Relaxed structures from a DFT study of these cases:
- Hf on Ga's site with added H near the interface of amorphous Al2O3 on amorphous InGa3Zn2O8
- Hf on Ga's site near the interface of amorphous Al2O3 on amorphous InGa3Zn2O8

They can include metastable forms and reference structures, such as a clean host or a free molecule. Learned potentials proposed many of the starting structures, and made any amorphous part.

A periodic cell (Al52Ga29HHfIn10O158Zn20, charge +2), relaxed in r2SCAN:
271
Lattice="11 0 0 0 11 0 0 0 25.3497" pbc="T T T"
Ga 8.36 3.864 0.22
O 7.869 9.368 0.243
O 0.284 9.904 0.292
In 2.514 3.904 0.42
Zn 7.54 0.307 0.667
Zn 3.605 0.686 0.66
O 5.652 7.207 0.814
Ga 5.55 5.222 0.922
Ga 9.594 9.081 0.927
Ga 3.411 7.332 0.996
O 5.804 3.17 1.199
O 8.95 5.424 1.157
O 3.696 5.469 1.162
In 10.969 6.178 1.214
O 1.505 7.716 1.196
O 8.973 2.788 1.623
O 2.997 2.298 1.666
Zn 10.918 2.88 1.677
O 3.292 10.133 1.735
O 0.398 1.003 1.754
Zn 1.457 9.681 1.892
O 6.28 0.314 2.154
O 9.009 10.536 2.157
O 0.786 4.471 2.316
O 9.877 7.776 2.329
Ga 6.039 2.051 2.59
O 6.035 5.464 2.764
Zn 8.323 6.395 2.751
O 3.924 7.84 2.762
Ga 10.341 0.368 3.118
O 7.284 7.975 3.139
Zn 8.624 3.68 3.239
Ga 5.634 7.258 3.189
Ga 2.805 1.984 3.432
Ga 3.868 9.887 3.441
In 7.313 9.993 3.436
O 0.394 9.813 3.608
O 4.645 2.505 3.834
Zn 4.759 4.532 3.805
O 0.988 6.727 3.899
O 7.264 2.388 3.957
Ga 10.725 8.054 3.955
Ga 1.277 4.83 4.055
O 2.857 0.338 4.158
O 10.043 1.765 4.313
O 8.755 5.217 4.289
Zn 2.837 7.138 4.303
O 5.44 9.841 4.396
O 1.749 2.943 4.559
O 3.14 5.194 4.661
O 8.556 10.636 5.018
O 5.196 7.228 5.081
O 2.986 8.905 5.064
Zn 1.608 10.301 5.134
Ga 8.356 1.503 5.212
Ga 5.534 2.451 5.501
O 5.932 4.253 5.545
O 10.077 7.978 5.653
Zn 10.741 2.922 5.799
O 0.559 4.708 5.816
Ga 4.693 8.844 5.893
O 6.725 1.258 6.239
In 7.848 4.968 6.175
Zn 4.837 5.812 6.266
O 8.82 2.879 6.479
In 2.479 3.822 6.466
Zn 10.755 6.298 6.595
O 4.089 2.402 6.692
In 9.156 9.531 6.702
O 0.594 10.233 6.735
O 4.648 10.41 6.986
O 7.124 9.137 7.342
Ga 6.424 10.821 7.342
O 0.965 2.497 7.44
O 9.18 5.755 7.499
O 6.327 5.947 7.556
O 1.323 7.006 7.556
Zn 1.398 0.632 7.732
O 3.703 5.052 7.681
O 4.273 8.029 7.767
Ga 0.853 8.708 7.837
O 8.827 0.242 8.076
Ga 4.434 1.813 8.382
In 8.044 2.211 8.429
O 10.112 8.862 8.515
Ga 3.804 9.75 8.529
Zn 2.942 6.672 8.579
In 6.222 7.702 8.691
O 3.099 0.637 8.786
O 6.096 1.043 8.763
Ga 5.411 4.729 8.794
O 7.095 3.948 9.034
O 2.062 9.35 9.033
Ga 0.354 2.753 9.2
Zn 8.776 5.117 9.252
O 9.64 3.232 9.541
O 0.262 0.849 9.646
O 4.45 3.199 9.597
Ga 9.588 10.933 9.784
O 1.608 3.947 9.859
O 4.904 6.214 9.871
O 5.259 9.638 9.876
O 7.77 7.289 9.99
Ga 9.493 7.912 9.957
Zn 1.948 10.973 10.331
O 10.124 6.253 10.351
Zn 6.324 0.435 10.641
O 8.224 1.034 10.562
H 4.665 9.465 10.65
Ga 3.052 3.194 10.784
O 2.352 6.861 10.838
O 9.773 9.488 11.009
In 0.732 5.371 11.229
O 3.098 9.789 11.39
O 2.389 1.629 11.475
In 9.153 2.621 11.691
Hf 4.257 6.301 11.757
Zn 7.81 6.346 11.78
Ga 2.163 8.382 12.033
O 5.267 1.08 12.105
O 10.987 3.537 12.1
O 3.549 4.442 12.07
O 8.18 4.498 12.12
O 6 7.012 12.389
Zn 3.649 0.202 12.631
O 10.252 1.025 12.8
Ga 1.023 1.499 12.795
Ga 9.815 9.15 12.873
O 8.467 7.871 12.963
O 0.578 8.327 13.006
O 3.444 7.574 13.125
O 0.736 5.646 13.315
Ga 6.183 1.899 13.45
O 1.923 10.997 13.51
O 8.025 2.138 13.611
O 5.984 3.718 13.648
Ga 6.736 8.284 13.594
Al 7.835 4.125 13.822
O 6.54 10.081 13.785
Zn 4.079 4.007 13.858
Al 0.189 4.064 13.894
O 1.413 2.754 14.02
Al 0.709 7.067 14.314
O 9.701 10.033 14.472
Ga 9.428 0.946 14.594
O 9.532 4.05 14.58
O 7.486 5.644 14.764
O 4.19 5.713 14.974
Al 3.738 7.554 14.958
O 5.505 1.39 15.142
O 5.766 7.63 15.109
O 3.411 9.366 15.156
Al 2.021 10.484 15.18
O 2.082 6.848 15.342
O 10.327 7.293 15.337
Al 6.466 10.864 15.342
O 3.304 3.432 15.565
Al 5.87 5.798 15.617
Al 8.768 6.508 15.733
O 10.554 1.931 15.848
Al 1.495 2.512 15.821
O 0.843 4.308 15.793
O 8.06 0.4 15.916
Al 2.527 5.152 15.864
Al 9.968 9.007 15.991
O 2.323 0.965 16.061
O 8.275 8.234 16.085
O 0.701 9.661 16.055
Al 4.81 2.706 16.227
Al 9.816 3.575 16.378
O 5.838 4.143 16.477
O 5.773 9.814 16.546
Al 6.625 8.225 16.762
Al 4.107 9.402 16.809
O 8.129 2.886 16.949
O 9.02 5.195 16.921
O 4.066 7.662 16.995
O 6.721 6.383 17.175
Al 7.356 4.44 17.375
Al 8.022 1.229 17.493
O 2.637 5.305 17.607
O 4.366 1.957 17.706
O 2.935 10.222 17.7
O 1.608 2.599 17.766
Al 1.187 9.642 17.794
Al 2.736 1.049 17.949
O 10.248 9.14 18.096
O 10.384 3.489 18.182
Al 2.909 6.98 18.154
O 1.46 7.973 18.244
O 6.598 0.633 18.342
Al 1.285 4.348 18.388
O 9.433 0.842 18.484
O 6.923 8.545 18.484
O 0.963 0.245 18.584
Al 10.987 1.832 18.553
O 0.207 5.739 18.597
Al 7.329 6.843 18.949
Al 9.545 5.069 18.96
Al 10.826 7.446 18.968
O 7.588 4.795 19.092
O 9.076 6.877 19.075
Al 5.201 1.57 19.249
Al 9.535 10.273 19.349
Al 6.456 10.078 19.404
O 4.793 9.369 19.634
O 3.45 0.959 19.707
O 3.541 6.806 19.768
O 6.038 2.923 20.148
O 1.99 4.253 20.085
O 6.039 6.452 20.103
O 8.045 10.103 20.232
O 0.555 1.928 20.255
Al 1.077 0.175 20.481
Al 6.223 4.711 20.542
O 5.786 0.469 20.638
Al 4.986 7.848 20.628
O 2.179 9.747 20.593
O 9.869 4.712 20.68
O 0.257 7.509 20.688
Al 3.855 10.477 20.686
Al 3.032 5.516 20.839
O 10.528 10.345 20.771
Al 1.404 3.039 21.263
O 4.46 4.632 21.42
Al 6.657 1.82 21.494
Al 0.125 5.836 21.549
Al 1.805 8.16 21.538
O 6.325 8.613 21.605
O 1.881 6.267 21.935
O 3.679 8.193 21.885
Al 7.698 9.583 21.896
O 8.338 2.355 21.965
O 7.269 4.892 22.039
Al 8.951 4.215 22.145
O 1.097 0.424 22.275
O 2.779 2.459 22.271
O 0.505 3.998 22.397
O 3.999 10.922 22.493
Al 10.713 10.191 22.59
Al 4.217 3.407 22.678
O 9.185 9.065 22.722
O 9.861 6.032 22.786
O 7.196 0.114 22.854
O 5.707 2.468 22.853
Al 2.573 0.828 23.047
O 0.903 8.845 23.041
Al 8.545 1.38 23.459
Al 6.658 5.777 23.453
O 5.085 6.406 23.523
Al 9.323 7.481 23.55
Al 4.289 7.926 23.49
Al 5.466 10.801 23.524
O 10.036 0.485 23.884
O 9.325 3.749 23.939
Al 0.088 3.979 24.069
O 7.657 7.12 24.055
O 5.463 9.146 24.162
O 4.114 3.501 24.441
O 2.959 8.035 24.647
O 2.159 0.558 24.701
Al 5.764 2.596 24.763
O 6.702 4.578 24.826
Al 1.129 8.402 24.779
O 5.19 0.864 24.904
O 7.595 1.928 24.866
O 0.98 5.179 24.988
O 10.34 7.71 24.994
O 0.562 2.611 25.088
Al 6.652 8.195 25.083
Al 0.454 0.762 25.227

A periodic cell (Al52Ga29HHfIn10O158Zn20, charge +2), relaxed in r2SCAN:
271
Lattice="11 0 0 0 11 0 0 0 25.3497" pbc="T T T"
Ga 8.355 3.864 0.229
O 7.869 9.369 0.227
O 0.266 9.903 0.279
In 2.508 3.909 0.425
Zn 7.564 0.313 0.69
Zn 3.596 0.698 0.663
O 5.704 7.197 0.846
Ga 5.553 5.221 0.932
Ga 9.582 9.078 0.928
Ga 3.353 7.327 1.003
O 3.695 5.479 1.148
O 5.789 3.171 1.202
O 8.931 5.426 1.172
In 10.947 6.173 1.212
O 1.473 7.723 1.197
O 8.972 2.788 1.624
O 2.982 2.304 1.669
Zn 10.921 2.866 1.693
O 3.271 10.144 1.729
O 0.373 0.983 1.762
Zn 1.43 9.733 1.888
O 8.989 10.54 2.137
O 6.279 0.323 2.158
O 0.775 4.473 2.315
O 9.868 7.774 2.331
Ga 6.037 2.06 2.596
O 3.911 7.849 2.733
O 6.033 5.457 2.775
Zn 8.316 6.39 2.781
Ga 10.293 0.371 3.143
Ga 5.629 7.268 3.135
O 7.286 7.976 3.178
Zn 8.659 3.668 3.261
Ga 2.805 1.99 3.436
Ga 3.844 9.886 3.434
In 7.297 9.998 3.452
O 0.375 9.825 3.604
O 4.643 2.509 3.845
Zn 4.775 4.531 3.833
O 1 6.73 3.909
Ga 10.737 8.058 3.945
O 7.259 2.409 3.959
Ga 1.269 4.832 4.054
O 2.845 0.344 4.154
O 10.021 1.838 4.278
O 8.773 5.212 4.316
Zn 2.869 7.125 4.302
O 5.417 9.845 4.384
O 1.73 2.934 4.555
O 3.131 5.169 4.65
O 8.655 10.671 4.933
O 5.12 7.235 5.031
O 2.956 8.911 5.036
Zn 1.59 10.309 5.125
Ga 8.346 1.517 5.212
Ga 5.543 2.427 5.511
O 5.96 4.233 5.582
O 10.085 7.994 5.645
Zn 10.75 2.909 5.803
O 0.559 4.705 5.822
Ga 4.659 8.869 5.89
O 6.719 1.186 6.192
In 7.875 4.955 6.206
Zn 4.921 5.83 6.249
In 2.496 3.81 6.436
O 8.814 2.87 6.505
Zn 10.735 6.306 6.547
O 4.087 2.393 6.69
In 9.161 9.572 6.665
O 0.57 10.274 6.727
O 4.585 10.429 6.987
O 7.132 9.146 7.181
O 0.985 2.475 7.429
Ga 6.359 10.797 7.381
O 9.199 5.777 7.541
O 3.748 5.042 7.633
O 6.365 6 7.575
O 1.259 7.018 7.564
Zn 1.52 0.617 7.702
O 4.279 8.03 7.702
Ga 0.845 8.742 7.816
O 8.835 0.232 8.076
Zn 2.971 6.697 8.304
Ga 4.447 1.859 8.398
In 8.024 2.188 8.453
O 10.098 8.854 8.508
Ga 3.893 9.745 8.637
O 6.115 1.117 8.733
In 6.257 7.805 8.66
O 3.13 0.688 8.847
Ga 5.43 4.779 8.803
O 2.089 9.399 8.948
O 7.096 3.963 9.022
Ga 0.348 2.73 9.175
Zn 8.756 5.069 9.243
O 9.639 3.223 9.551
O 4.446 3.26 9.599
O 5.495 9.624 9.629
O 0.247 0.859 9.671
Ga 9.586 10.933 9.779
O 1.581 3.947 9.857
O 4.905 6.248 9.875
Ga 9.441 7.945 9.939
O 7.71 7.369 10.118
Zn 1.902 10.977 10.306
O 10.012 6.273 10.518
Zn 6.279 0.202 10.563
O 8.206 0.991 10.565
Ga 3.044 3.202 10.77
O 2.259 6.876 10.933
O 9.801 9.489 11.019
In 0.716 5.339 11.242
O 3.008 9.795 11.332
H 6.523 7.465 11.389
O 2.403 1.649 11.492
In 9.162 2.54 11.699
Hf 4.113 6.357 11.672
Zn 8.444 6.262 11.919
O 5.302 1.012 12.051
O 10.968 3.517 12.115
O 3.51 4.489 12.059
Ga 2.137 8.444 12.108
O 8.196 4.426 12.15
O 5.971 7.318 12.198
Zn 3.665 0.168 12.535
O 10.276 0.971 12.821
Ga 1.048 1.47 12.804
Ga 9.856 9.214 12.884
O 8.517 7.874 12.999
O 3.469 7.611 13.14
O 0.568 8.338 13.078
O 0.632 5.65 13.328
Ga 6.189 1.817 13.411
O 1.957 10.975 13.509
O 8.031 2.085 13.628
O 5.989 3.649 13.632
Ga 6.792 8.342 13.622
Zn 4.108 4.014 13.828
Al 7.821 4.055 13.848
O 6.626 10.127 13.813
Al 0.167 4.04 13.91
O 1.39 2.734 14.033
Al 0.685 7.052 14.356
O 9.693 10.027 14.506
Ga 9.432 0.933 14.626
O 9.517 3.997 14.607
O 7.494 5.626 14.74
O 4.213 5.708 14.959
Al 3.746 7.549 14.956
O 5.518 1.376 15.14
O 5.787 7.62 15.059
O 3.416 9.352 15.174
Al 2.038 10.477 15.182
O 2.094 6.819 15.327
O 10.324 7.273 15.402
Al 6.49 10.877 15.38
O 3.316 3.426 15.539
Al 5.885 5.787 15.607
Al 1.494 2.501 15.828
O 0.85 4.298 15.796
Al 8.748 6.499 15.766
O 10.56 1.911 15.882
Al 2.54 5.129 15.858
O 8.081 0.389 15.963
Al 9.97 9 16.024
O 2.332 0.96 16.065
O 8.262 8.235 16.077
O 0.712 9.655 16.056
Al 4.816 2.694 16.208
Al 9.808 3.55 16.399
O 5.849 4.134 16.463
O 5.776 9.797 16.543
Al 6.623 8.218 16.769
Al 4.112 9.392 16.82
O 9.009 5.171 16.93
O 8.123 2.868 16.979
O 4.09 7.644 16.989
O 6.732 6.38 17.157
Al 7.349 4.419 17.39
Al 8.025 1.217 17.531
O 2.648 5.293 17.601
O 4.375 1.958 17.698
O 2.944 10.217 17.706
O 1.615 2.594 17.768
Al 1.2 9.639 17.793
Al 2.745 1.046 17.949
Al 2.918 6.968 18.148
O 10.247 9.134 18.088
O 10.387 3.478 18.191
O 1.469 7.964 18.231
O 6.591 0.614 18.351
Al 1.292 4.341 18.387
O 9.439 0.836 18.511
O 6.921 8.531 18.491
O 0.968 0.237 18.585
Al 10.994 1.822 18.558
O 0.21 5.729 18.585
Al 9.549 5.061 18.96
Al 7.331 6.831 18.959
Al 10.835 7.434 18.96
O 7.58 4.798 19.098
O 9.081 6.87 19.063
Al 5.202 1.564 19.248
Al 6.453 10.061 19.423
Al 9.539 10.261 19.358
O 4.785 9.361 19.631
O 3.454 0.958 19.703
O 3.537 6.799 19.767
O 6.039 2.916 20.149
O 1.986 4.249 20.088
O 6.032 6.446 20.105
O 8.048 10.098 20.237
O 0.561 1.919 20.257
Al 1.08 0.166 20.485
O 5.778 0.46 20.643
Al 6.213 4.704 20.552
Al 4.979 7.842 20.63
O 2.185 9.742 20.596
O 9.866 4.708 20.678
O 0.262 7.5 20.678
Al 3.86 10.479 20.689
Al 3.027 5.512 20.843
O 10.536 10.33 20.773
Al 1.4 3.035 21.267
O 4.455 4.629 21.424
Al 6.651 1.812 21.503
Al 1.803 8.156 21.541
Al 0.123 5.831 21.55
O 6.323 8.62 21.588
O 1.876 6.261 21.939
O 3.678 8.177 21.892
Al 7.694 9.584 21.903
O 8.332 2.353 21.969
O 7.263 4.891 22.041
Al 8.948 4.216 22.149
O 1.095 0.417 22.277
O 2.775 2.453 22.271
O 0.497 3.992 22.4
O 3.995 10.915 22.499
Al 10.71 10.189 22.595
Al 4.21 3.403 22.684
O 9.182 9.064 22.721
O 9.854 6.031 22.777
O 7.186 0.114 22.855
O 5.702 2.469 22.855
O 0.896 8.838 23.039
Al 2.569 0.824 23.054
Al 8.536 1.38 23.464
Al 6.652 5.769 23.46
O 5.08 6.4 23.542
Al 9.316 7.479 23.546
Al 4.278 7.916 23.502
Al 5.459 10.794 23.537
O 10.029 0.487 23.878
O 9.318 3.753 23.943
O 7.652 7.117 24.044
Al 0.082 3.971 24.074
O 5.458 9.134 24.166
O 4.104 3.498 24.443
O 2.146 0.558 24.705
O 2.943 8.031 24.651
Al 5.758 2.595 24.769
O 6.698 4.57 24.828
Al 1.11 8.401 24.782
O 5.175 0.866 24.903
O 7.587 1.924 24.872
O 0.971 5.177 24.989
O 10.328 7.703 24.99
O 0.552 2.607 25.096
Al 6.657 8.189 25.085
Al 0.439 0.761 25.23

A periodic cell (Al52Ga29HHfIn10O158Zn20, charge +2), relaxed in r2SCAN:
271
Lattice="11 0 0 0 11 0 0 0 25.3497" pbc="T T T"
Ga 8.36 3.863 0.227
O 7.875 9.375 0.237
O 0.273 9.908 0.289
In 2.511 3.91 0.422
Zn 7.555 0.314 0.689
Zn 3.596 0.706 0.665
Ga 5.559 5.215 0.925
O 5.727 7.197 0.86
Ga 9.589 9.082 0.935
Ga 3.352 7.324 0.999
O 3.703 5.481 1.141
O 5.796 3.166 1.199
O 8.938 5.427 1.167
In 10.951 6.178 1.213
O 1.477 7.726 1.196
O 8.97 2.788 1.63
O 2.985 2.311 1.676
Zn 10.919 2.881 1.686
O 3.274 10.158 1.742
O 0.386 1 1.755
Zn 1.44 9.716 1.896
O 6.283 0.323 2.165
O 9.002 10.542 2.16
O 0.777 4.481 2.318
O 9.875 7.779 2.336
Ga 6.034 2.06 2.6
O 3.92 7.852 2.721
O 6.045 5.45 2.765
Zn 8.325 6.392 2.778
Ga 10.325 0.381 3.13
Ga 5.643 7.268 3.096
O 7.296 7.979 3.178
Zn 8.633 3.673 3.257
Ga 2.803 2.004 3.446
Ga 3.859 9.909 3.442
In 7.312 9.999 3.456
O 0.384 9.829 3.617
O 4.644 2.526 3.844
Zn 4.778 4.558 3.838
O 1.001 6.744 3.899
O 7.254 2.399 3.973
Ga 10.731 8.063 3.96
Ga 1.269 4.848 4.056
O 2.849 0.358 4.169
O 10.032 1.8 4.303
O 8.766 5.211 4.308
Zn 2.871 7.132 4.279
O 5.433 9.858 4.394
O 1.727 2.951 4.565
O 3.132 5.185 4.647
O 5.149 7.229 5.015
O 2.978 8.913 5.019
O 8.584 10.651 5.016
Zn 1.606 10.297 5.137
Ga 8.359 1.514 5.226
Ga 5.548 2.466 5.504
O 5.949 4.268 5.583
O 10.087 7.997 5.661
Zn 10.732 2.959 5.803
O 0.57 4.738 5.826
Ga 4.673 8.84 5.871
O 6.727 1.257 6.241
In 7.865 4.981 6.206
Zn 4.889 5.867 6.274
In 2.495 3.838 6.445
O 8.822 2.881 6.496
Zn 10.778 6.335 6.61
O 4.09 2.404 6.686
In 9.155 9.538 6.717
O 0.659 10.235 6.781
O 4.61 10.418 6.957
O 7.125 9.156 7.331
Ga 6.38 10.816 7.325
O 0.964 2.526 7.441
O 9.213 5.757 7.516
O 6.345 6.027 7.586
O 1.319 7.037 7.62
Zn 1.458 0.687 7.678
O 3.733 5.056 7.652
O 4.25 8.03 7.707
Ga 0.886 8.746 7.924
O 8.875 0.253 8.075
Ga 4.45 1.838 8.382
In 8.022 2.184 8.445
Zn 2.977 6.666 8.535
O 10.122 8.875 8.538
Ga 3.852 9.744 8.543
O 3.109 0.661 8.782
O 6.091 1.036 8.756
Ga 5.423 4.765 8.771
In 6.188 7.793 8.76
O 7.092 3.957 8.985
O 2.106 9.356 9.144
Ga 0.334 2.749 9.197
Zn 8.768 5.115 9.252
O 4.454 3.226 9.59
O 9.62 3.221 9.557
O 0.256 0.867 9.681
Ga 9.588 10.928 9.795
O 1.597 3.935 9.871
O 4.857 6.228 9.858
O 5.221 9.572 9.864
O 7.773 7.288 10.003
Ga 9.493 7.906 9.965
Zn 1.963 0.028 10.299
O 10.112 6.243 10.38
Zn 6.257 0.221 10.598
O 8.186 0.982 10.567
Ga 3.06 3.196 10.772
O 2.339 6.856 10.887
H 3.991 9.538 10.927
O 9.796 9.477 11.024
In 0.72 5.346 11.236
O 2.411 1.619 11.481
O 3.171 9.792 11.475
In 9.137 2.577 11.683
Hf 4.28 6.284 11.758
Zn 7.85 6.326 11.779
O 5.287 1.055 12.086
O 10.99 3.486 12.113
O 3.551 4.431 12.075
O 8.198 4.472 12.122
Ga 2.164 8.326 12.074
O 6.027 6.954 12.404
Zn 3.664 0.311 12.715
O 10.247 0.984 12.801
Ga 1 1.512 12.772
Ga 9.812 9.156 12.882
O 8.484 7.854 12.974
O 0.596 8.337 13.043
O 3.49 7.576 13.129
O 0.702 5.636 13.316
Ga 6.204 1.878 13.422
O 1.926 10.987 13.483
O 8.038 2.12 13.618
O 5.997 3.696 13.64
Ga 6.745 8.256 13.591
Al 7.844 4.109 13.824
O 6.554 10.053 13.781
Al 0.189 4.044 13.906
Zn 4.098 3.994 13.857
O 1.417 2.732 14.023
Al 0.698 7.048 14.333
O 9.701 10.018 14.49
Ga 9.429 0.929 14.602
O 9.534 4.032 14.593
O 7.493 5.627 14.769
O 4.199 5.696 14.978
Al 3.752 7.54 14.965
O 5.504 1.369 15.117
O 5.77 7.614 15.111
O 3.408 9.356 15.151
Al 2.013 10.468 15.164
O 2.092 6.827 15.326
Al 6.469 10.847 15.331
O 10.329 7.275 15.364
O 3.314 3.413 15.559
Al 5.879 5.78 15.617
Al 8.765 6.493 15.748
Al 1.5 2.496 15.822
O 0.856 4.295 15.787
O 8.056 0.389 15.918
O 10.556 1.916 15.853
Al 2.539 5.133 15.862
O 2.324 0.945 16.05
Al 9.967 8.992 16.01
O 8.272 8.22 16.091
O 0.704 9.646 16.053
Al 4.819 2.684 16.216
Al 9.809 3.555 16.386
O 5.844 4.123 16.474
O 5.772 9.803 16.541
Al 6.622 8.213 16.764
Al 4.106 9.397 16.803
O 9.018 5.176 16.931
O 8.128 2.869 16.961
O 4.064 7.654 16.99
O 6.721 6.368 17.178
Al 7.353 4.422 17.384
Al 8.02 1.21 17.497
O 2.64 5.294 17.604
O 4.372 1.936 17.696
O 2.939 10.211 17.703
O 1.614 2.585 17.761
Al 1.193 9.632 17.791
Al 2.74 1.035 17.946
O 10.246 9.13 18.09
O 10.39 3.475 18.183
Al 2.91 6.97 18.153
O 1.46 7.962 18.239
O 6.597 0.618 18.347
Al 1.288 4.335 18.388
O 9.435 0.827 18.484
O 6.919 8.533 18.486
O 0.966 0.233 18.582
Al 10.99 1.817 18.553
O 0.209 5.726 18.597
Al 9.546 5.058 18.961
Al 7.328 6.831 18.953
Al 10.828 7.433 18.966
O 7.586 4.784 19.099
O 9.077 6.867 19.072
Al 5.201 1.56 19.248
Al 6.455 10.065 19.407
Al 9.535 10.26 19.351
O 4.792 9.358 19.64
O 3.45 0.952 19.705
O 3.539 6.797 19.768
O 1.993 4.242 20.085
O 6.037 6.444 20.106
O 6.032 2.914 20.15
O 8.044 10.092 20.234
O 0.559 1.917 20.252
Al 1.082 0.164 20.481
Al 6.22 4.702 20.548
O 5.78 0.459 20.639
Al 4.984 7.839 20.633
O 2.186 9.738 20.597
O 9.866 4.703 20.682
O 0.258 7.5 20.685
Al 3.861 10.475 20.69
Al 3.029 5.508 20.841
O 10.532 10.336 20.768
Al 1.403 3.03 21.265
O 4.459 4.632 21.43
Al 6.651 1.81 21.5
Al 0.124 5.828 21.549
Al 1.805 8.152 21.541
O 6.323 8.604 21.61
O 1.877 6.258 21.935
O 3.68 8.172 21.895
Al 7.693 9.577 21.901
O 8.332 2.349 21.968
O 7.265 4.889 22.042
Al 8.947 4.209 22.148
O 1.098 0.418 22.273
O 2.78 2.45 22.269
O 0.505 3.99 22.398
O 3.999 10.911 22.5
Al 10.711 10.19 22.589
Al 4.214 3.401 22.683
O 9.185 9.064 22.719
O 9.863 6.029 22.784
O 7.189 0.109 22.855
O 5.705 2.464 22.856
O 0.898 8.841 23.04
Al 2.573 0.822 23.05
Al 8.538 1.373 23.462
Al 6.658 5.772 23.46
Al 9.324 7.48 23.546
Al 4.286 7.919 23.503
Al 5.463 10.791 23.539
O 5.086 6.403 23.564
O 10.035 0.485 23.878
O 9.322 3.751 23.942
O 7.66 7.118 24.047
Al 0.085 3.98 24.07
O 5.462 9.136 24.177
O 4.108 3.494 24.443
O 2.151 0.561 24.703
O 2.948 8.037 24.652
Al 5.763 2.591 24.767
O 6.704 4.568 24.826
Al 1.113 8.408 24.782
O 5.181 0.863 24.907
O 7.593 1.921 24.871
O 0.976 5.182 24.99
O 10.332 7.71 24.993
O 0.556 2.614 25.093
Al 6.667 8.19 25.089
Al 0.445 0.766 25.227
